Relaxed crystal structures

Tb2O2Te (I4/mmm), relaxed in PBE:
{"group": "I4/mmm", "cell": {"a": 3.953, "c": 12.591}, "sites": [["Tb", "4e", 0, 0, 0.3377], ["O", "4d", 0, 0.5, 0.25], ["Te", "2a", 0, 0, 0]]}

Nd2O2Te (P-3m1), relaxed in PBE:
{"group": "P-3m1", "cell": {"a": 4.077, "c": 7.48}, "sites": [["Nd", "2d", "1/3", "2/3", 0.3022], ["O", "2d", "1/3", "2/3", 0.6196], ["Te", "1a", 0, 0, 0]]}

Ba2Lu2O4Te (Cmmm), relaxed in PBE:
{"group": "Cmmm", "cell": {"a": 4.539, "b": 20.212, "c": 4.182}, "sites": [["Te", "2a", 0, 0, 0], ["Ba", "4j", 0, 0.4023, 0.5], ["Lu", "4i", 0, 0.1943, 0], ["O", "4i", 0, 0.3015, 0], ["O", "4j", 0, 0.1615, 0.5]]}

Ba3Lu2O5Te (P4/mmm), relaxed in PBE:
{"group": "P4/mmm", "cell": {"a": 4.388, "c": 11.872}, "sites": [["Te", "1a", 0, 0, 0], ["Ba", "2h", 0.5, 0.5, 0.1644], ["Ba", "1d", 0.5, 0.5, 0.5], ["Lu", "2g", 0, 0, 0.3243], ["O", "4i", 0, 0.5, 0.302], ["O", "1b", 0, 0, 0.5]]}

Sm2SiO4Te (P4/nbm), relaxed in PBE:
{"group": "P4/nbm", "origin": 2, "cell": {"a": 6.34, "c": 6.445}, "sites": [["Sm", "2a", 0.25, 0.25, 0], ["Sm", "2d", 0.75, 0.25, 0.5], ["Si", "2c", 0.75, 0.25, 0], ["Te", "2b", 0.25, 0.25, 0.5], ["O", "8m", 0.6051, 0.3949, 0.1549]]}

Ba2Lu2O4Te (P21/c), relaxed in PBE:
{"group": "P2_1/c", "cell": {"a": 10.599, "b": 6.614, "c": 5.858, "beta": 100.58}, "sites": [["Lu", "4e", -0.0185, 0.122, 0.2387], ["O", "4e", 0.1063, 0.1335, 0.6018], ["O", "4e", 0.1152, 0.621, 0.6346], ["Ba", "4e", 0.3063, 1.0128, 0.4383], ["Te", "2b", 0.5, 0, 0]]}

Ba2Lu2O4Te (P-1), relaxed in PBE:
{"group": "P-1", "cell": {"a": 10.888, "b": 6.62, "c": 5.849, "alpha": 89.96, "beta": 85.03, "gamma": 105.64}, "sites": [["Lu", "1a", 0, 0, 0], ["Lu", "1c", 0, 0.5, 0], ["Lu", "2i", -0.027, 0.2381, 0.5005], ["O", "2i", 0.1163, 0.0588, 0.3139], ["O", "2i", 0.1169, 0.5452, 0.3125], ["O", "2i", 0.0977, 0.2935, 0.7945], ["O", "2i", 0.1136, 0.8004, 0.8299], ["Ba", "2i", 0.3119, 0.8816, 0.0453], ["Ba", "2i", 0.2975, 0.3768, 0.511], ["Te", "1f", 0.5, 0, 0.5], ["Te", "1e", 0.5, 0.5, 0]]}

Ba2Lu2O4Te (P-1), relaxed in PBE:
{"group": "P-1", "cell": {"a": 10.863, "b": 6.623, "c": 5.853, "alpha": 90.06, "beta": 84.79, "gamma": 105.43}, "sites": [["Lu", "2i", -0.0182, 0.114, 0.2481], ["Lu", "2i", 0.0183, 0.6303, 0.2521], ["O", "2i", 0.1157, 0.9293, 0.0763], ["O", "2i", 0.1066, 0.4132, 0.0488], ["O", "2i", 0.106, 0.1793, 0.5489], ["O", "2i", 0.1144, 0.6708, 0.5778], ["Ba", "2i", 0.3064, 0.1522, 0.2826], ["Ba", "2i", 0.3058, 0.6274, 0.7877], ["Te", "2i", 0.5023, 0.2487, 0.7488]]}
